Relaxed crystal structures

Cr2SnO5 (R-3m), relaxed in r2SCAN+U+rVV10:
{"group": "R-3m", "cell": {"a": 3.071, "c": 33.058}, "sites": [["Cr", "6c", 0, 0, 0.2046], ["Sn", "3a", 0, 0, 0], ["O", "3b", 0, 0, 0.5], ["O", "6c", 0, 0, 0.1054], ["O", "6c", 0, 0, 0.3648]]}

Cr2SnO5 (C2/c), relaxed in r2SCAN+U+rVV10:
{"group": "C2/c", "cell": {"a": 9.766, "b": 5.239, "c": 7.221, "beta": 111.1}, "sites": [["Sn", "4a", 0, 0, 0], ["Cr", "8f", 0.1236, 0.4916, 0.212], ["O", "4e", 0, 0.7936, 0.25], ["O", "8f", 0.1929, 0.8378, 0.6609], ["O", "8f", 0.417, 0.8472, 0.0554]]}

Cr2SnO5 (C2/c), relaxed in r2SCAN+U+rVV10:
{"group": "C2/c", "cell": {"a": 12.75, "b": 4.902, "c": 5.463, "beta": 101.95}, "sites": [["Sn", "4d", 0.25, 0.25, 0.5], ["Cr", "8f", 0.0551, 0.2529, 0.0681], ["O", "4e", 0, 0.5582, 0.25], ["O", "8f", 0.0919, 0.0919, 0.4185], ["O", "8f", 0.1974, 0.5924, 0.6523]]}

Cr2SnO5 (C2/c), relaxed in r2SCAN+U+rVV10:
{"group": "C2/c", "cell": {"a": 62.705, "b": 4.908, "c": 5.456, "beta": 92.45}, "sites": [["Sn", "4c", 0.25, 0.25, 0], ["Sn", "8f", 0.2077, 0.2498, 0.6548], ["Sn", "8f", 0.1656, 0.2541, 0.3066], ["Cr", "8f", 0.0112, 0.2505, 0.047], ["Cr", "8f", 0.0466, 0.2494, 0.4062], ["Cr", "8f", 0.069, 0.7506, 0.5001], ["Cr", "8f", 0.1044, 0.7505, 0.8582], ["Cr", "8f", 0.1265, 0.2534, 0.9517], ["O", "4e", 0, 0.5587, 0.25], ["O", "8f", 0.0177, 0.0964, 0.3868], ["O", "8f", 0.0401, 0.404, 0.0664], ["O", "8f", 0.0578, 0.0587, 0.7031], ["O", "8f", 0.0756, 0.5971, 0.84], ["O", "8f", 0.0978, 0.9061, 0.5198], ["O", "8f", 0.1151, 0.5581, 0.1556], ["O", "8f", 0.134, 0.0926, 0.2884], ["O", "8f", 0.1546, 0.5909, 0.4799], ["O", "8f", 0.1774, 0.9247, 0.1233], ["O", "8f", 0.1957, 0.5757, 0.8382], ["O", "8f", 0.22, 0.9285, 0.4682], ["O", "8f", 0.2376, 0.5717, 0.1865]]}

Cr2SnO5 (Cmcm), relaxed in r2SCAN+U+rVV10:
{"group": "Cmcm", "cell": {"a": 3.886, "b": 9.692, "c": 10.001}, "sites": [["Sn", "4c", 0, 0.1949, 0.25], ["Cr", "8f", 0, 0.1408, 0.5569], ["O", "4c", 0, 0.769, 0.25], ["O", "8f", 0, 0.0487, 0.1124], ["O", "8f", 0, 0.3138, 0.0673]]}

Cr2SnO5 (Cc), relaxed in r2SCAN+U+rVV10:
{"group": "Cc", "cell": {"a": 10.201, "b": 5.082, "c": 7.169, "beta": 111.77}, "sites": [["Cr", "4a", 0, 0.0052, 0], ["Sn", "4a", 0.1364, 0.4968, 0.2256], ["Cr", "4a", 0.8773, 0.4994, 0.2859], ["O", "4a", 1.0009, 0.8035, 0.2509], ["O", "4a", 0.1905, 0.855, 0.652], ["O", "4a", 0.8197, 0.8362, 0.8545], ["O", "4a", 0.4186, 0.8371, 0.0535], ["O", "4a", 0.5772, 0.8364, 0.4446]]}

Cr2SnO5 (Pnna), relaxed in r2SCAN+U+rVV10:
{"group": "Pnna", "cell": {"a": 5.504, "b": 12.505, "c": 4.917}, "sites": [["Sn", "4d", 0.3764, 0.25, 0.25], ["Cr", "8e", 0.0419, 0.0547, 0.2573], ["O", "4c", 0.25, 0, 0.5558], ["O", "8e", 0.366, 0.0926, 0.0832], ["O", "8e", 0.5837, 0.1891, 0.5429]]}

Cr2SnO5 (P21/c), relaxed in r2SCAN+U+rVV10:
{"group": "P2_1/c", "cell": {"a": 25.049, "b": 4.908, "c": 5.455, "beta": 90.07}, "sites": [["Cr", "4e", 0.0443, 0.0006, 0.3293], ["Cr", "4e", 0.1003, 0.0006, 0.7467], ["Cr", "4e", 0.1889, 0.0005, 0.4065], ["Cr", "4e", 0.244, 0.5033, 0.3242], ["Sn", "4e", 0.3418, 0.5041, 0.989], ["Sn", "4e", 0.4471, 0.0005, 0.1619], ["O", "4e", 0.028, 0.6539, 0.1658], ["O", "4e", 0.0722, 0.1913, 0.038], ["O", "4e", 0.1167, 0.6529, 0.9101], ["O", "4e", 0.1723, 0.1561, 0.7415], ["O", "4e", 0.2155, 0.6919, 0.6145], ["O", "4e", 0.2629, 0.1574, 0.4912], ["O", "4e", 0.3143, 0.659, 0.3102], ["O", "4e", 0.3713, 0.1744, 0.178], ["O", "4e", 0.4173, 0.6739, 0.9728], ["O", "4e", 0.4778, 0.1768, 0.8536]]}
